Relaxed surfaces of PdCuZn2 (Pmmn)

Miller indices refer to the conventional cell with roughly a = 5.5 Å, b = 4.3 Å, c = 4.5 Å. A slab's termination, or an adsorbate's site, needn't be the most stable one. Unless it was free, the lattice is the bulk crystal's, which may come from another functional.

A (001) slab (4 Cu, 4 Pd and 8 Zn atoms), relaxed in RPBE:
16
Lattice="4.4323 0 0 0 5.592 0 0 0 21.7525" pbc="T T F"
Zn 3.324 2.83 7.117
Zn 3.324 5.558 7.117
Cu 1.108 1.398 7.669
Pd 1.108 4.194 7.715
Pd 3.324 1.398 9.39
Cu 3.324 4.194 9.465
Zn 1.108 2.809 10.009
Zn 1.108 5.579 10.009
Zn 3.324 0.013 11.743
Zn 3.324 2.783 11.743
Cu 1.108 1.398 12.288
Pd 1.108 4.194 12.362
Pd 3.324 1.398 14.037
Cu 3.324 4.194 14.083
Zn 1.108 0.034 14.635
Zn 1.108 2.762 14.635

A (001) slab with O added as an adsorbate (8 Cu, 1 O, 8 Pd and 16 Zn atoms), relaxed in RPBE with the first 16 atoms held:
33
Lattice="4.4323 5.592 0 -4.4323 5.592 0 0 0 21.7525" pbc="T T F"
Zn -1.108 2.83 5.867
Zn -1.108 5.558 5.867
Zn 3.324 5.558 5.867
Zn -1.108 8.422 5.867
Cu 1.108 1.398 6.419
Cu 1.108 6.99 6.419
Pd -3.324 4.194 6.465
Pd 1.108 4.194 6.465
Pd -1.108 1.398 8.14
Pd -1.108 6.99 8.14
Cu -1.108 4.194 8.215
Cu 3.324 4.194 8.215
Zn 1.108 2.809 8.759
Zn -3.324 5.579 8.759
Zn 1.108 5.579 8.759
Zn 1.108 8.401 8.759
Zn -1.076 2.787 10.505
Zn -1.076 5.601 10.505
Zn 3.357 5.598 10.474
Zn -1.075 8.382 10.474
Cu 1.099 1.42 11.064
Pd -3.242 4.194 11.094
Pd 1.151 4.194 11.118
Cu 1.099 6.968 11.064
Pd 3.251 6.935 12.746
Pd -1.181 7.045 12.746
Cu -1.073 9.786 12.767
Cu -1.202 4.194 12.889
Zn -3.385 5.625 13.34
Zn 1.047 8.355 13.34
Zn 1.129 2.685 13.569
Zn 1.129 5.703 13.57
O 0.175 4.194 14.283

A (001) slab with O added as an adsorbate (8 Cu, 1 O, 8 Pd and 16 Zn atoms), relaxed in RPBE with the first 16 atoms held:
33
Lattice="4.4323 5.592 0 -4.4323 5.592 0 0 0 21.7525" pbc="T T F"
Zn -1.108 2.83 5.867
Zn -1.108 5.558 5.867
Zn 3.324 5.558 5.867
Zn -1.108 8.422 5.867
Cu 1.108 1.398 6.419
Cu 1.108 6.99 6.419
Pd -3.324 4.194 6.465
Pd 1.108 4.194 6.465
Pd -1.108 1.398 8.14
Pd -1.108 6.99 8.14
Cu -1.108 4.194 8.215
Cu 3.324 4.194 8.215
Zn 1.108 2.809 8.759
Zn -3.324 5.579 8.759
Zn 1.108 5.579 8.759
Zn 1.108 8.401 8.759
Zn -1.1 2.772 10.496
Zn -1.07 5.609 10.466
Zn 3.332 5.616 10.496
Zn -1.07 8.371 10.466
Cu 1.179 6.99 11.034
Pd 1.117 4.149 11.137
Pd -3.316 4.239 11.137
Cu -3.287 6.99 11.056
Pd -1.039 6.99 12.728
Cu -1.113 4.228 12.753
Pd 3.292 6.99 12.787
Cu -1.113 9.752 12.753
Zn 1.115 5.619 13.348
Zn 1.115 8.361 13.348
Zn 1.209 2.88 13.511
Zn -3.223 5.508 13.511
O 0.452 1.398 14.435

A (001) slab with CO added as an adsorbate (1 C, 8 Cu, 1 O, 8 Pd and 16 Zn atoms), relaxed in RPBE with the first 16 atoms held:
34
Lattice="4.4323 5.592 0 -4.4323 5.592 0 0 0 21.7525" pbc="T T F"
Zn -1.108 2.83 5.867
Zn -1.108 5.558 5.867
Zn 3.324 5.558 5.867
Zn -1.108 8.422 5.867
Cu 1.108 1.398 6.419
Cu 1.108 6.99 6.419
Pd -3.324 4.194 6.465
Pd 1.108 4.194 6.465
Pd -1.108 1.398 8.14
Pd -1.108 6.99 8.14
Cu -1.108 4.194 8.215
Cu 3.324 4.194 8.215
Zn 1.108 2.809 8.759
Zn -3.324 5.579 8.759
Zn 1.108 5.579 8.759
Zn 1.108 8.401 8.759
Zn -1.106 2.741 10.545
Zn -1.106 5.617 10.47
Zn 3.327 5.646 10.545
Zn -1.106 8.363 10.47
Cu 1.078 1.398 11.055
Pd -3.32 4.194 11.059
Pd 1.111 4.194 11.059
Cu 1.143 6.99 11.054
Cu -1.106 4.208 12.763
Pd -1.106 6.99 12.763
Cu -1.106 9.773 12.764
Pd -1.104 1.398 13.122
Zn 1.194 2.805 13.307
Zn -3.239 5.582 13.307
Zn 1.03 5.584 13.306
Zn 1.03 8.396 13.307
C -1.099 1.397 15.054
O -1.089 1.393 16.211

A (001) slab with CO added as an adsorbate (1 C, 8 Cu, 1 O, 8 Pd and 16 Zn atoms), relaxed in RPBE with the first 16 atoms held:
34
Lattice="4.4323 5.592 0 -4.4323 5.592 0 0 0 21.7525" pbc="T T F"
Zn -1.108 2.83 5.867
Zn -1.108 5.558 5.867
Zn 3.324 5.558 5.867
Zn -1.108 8.422 5.867
Cu 1.108 1.398 6.419
Cu 1.108 6.99 6.419
Pd -3.324 4.194 6.465
Pd 1.108 4.194 6.465
Pd -1.108 1.398 8.14
Pd -1.108 6.99 8.14
Cu -1.108 4.194 8.215
Cu 3.324 4.194 8.215
Zn 1.108 2.809 8.759
Zn -3.324 5.579 8.759
Zn 1.108 5.579 8.759
Zn 1.108 8.401 8.759
Zn -1.102 2.809 10.48
Zn -1.102 5.579 10.48
Zn 3.331 5.593 10.502
Zn -1.101 8.387 10.502
Cu -3.315 6.99 11.005
Cu 1.118 6.99 11.005
Pd 1.165 4.194 11.146
Pd 1.066 9.786 11.147
Pd -1.091 1.401 12.752
Cu -1.093 4.194 12.821
Pd -1.091 6.987 12.752
Cu -1.093 9.786 13.058
Zn 1.071 2.74 13.337
Zn -3.252 5.647 13.337
Zn 1.071 5.648 13.337
Zn 1.18 8.333 13.337
C -1.089 9.786 14.943
O -1.086 9.786 16.1

A (001) slab with CO added as an adsorbate (1 C, 8 Cu, 1 O, 8 Pd and 16 Zn atoms), relaxed in RPBE with the first 16 atoms held:
34
Lattice="4.4323 5.592 0 -4.4323 5.592 0 0 0 21.7525" pbc="T T F"
Zn -1.108 2.83 5.867
Zn -1.108 5.558 5.867
Zn 3.324 5.558 5.867
Zn -1.108 8.422 5.867
Cu 1.108 1.398 6.419
Cu 1.108 6.99 6.419
Pd -3.324 4.194 6.465
Pd 1.108 4.194 6.465
Pd -1.108 1.398 8.14
Pd -1.108 6.99 8.14
Cu -1.108 4.194 8.215
Cu 3.324 4.194 8.215
Zn 1.108 2.809 8.759
Zn -3.324 5.579 8.759
Zn 1.108 5.579 8.759
Zn 1.108 8.401 8.759
Zn -1.108 2.771 10.514
Zn -1.108 5.59 10.488
Zn 3.324 5.619 10.532
Zn -1.108 8.377 10.5
Cu 1.087 1.395 11.038
Cu 1.13 6.987 11.038
Pd -3.304 4.184 11.09
Pd 1.087 4.184 11.09
Cu 3.324 4.276 12.824
Pd -1.108 6.9 12.769
Pd -1.108 1.51 12.973
Cu -1.108 4.203 12.962
Zn 1.3 2.786 13.31
Zn -3.353 5.619 13.334
Zn 1.136 5.619 13.334
Zn 0.916 8.378 13.31
C -1.108 2.926 14.535
O -1.108 2.93 15.712
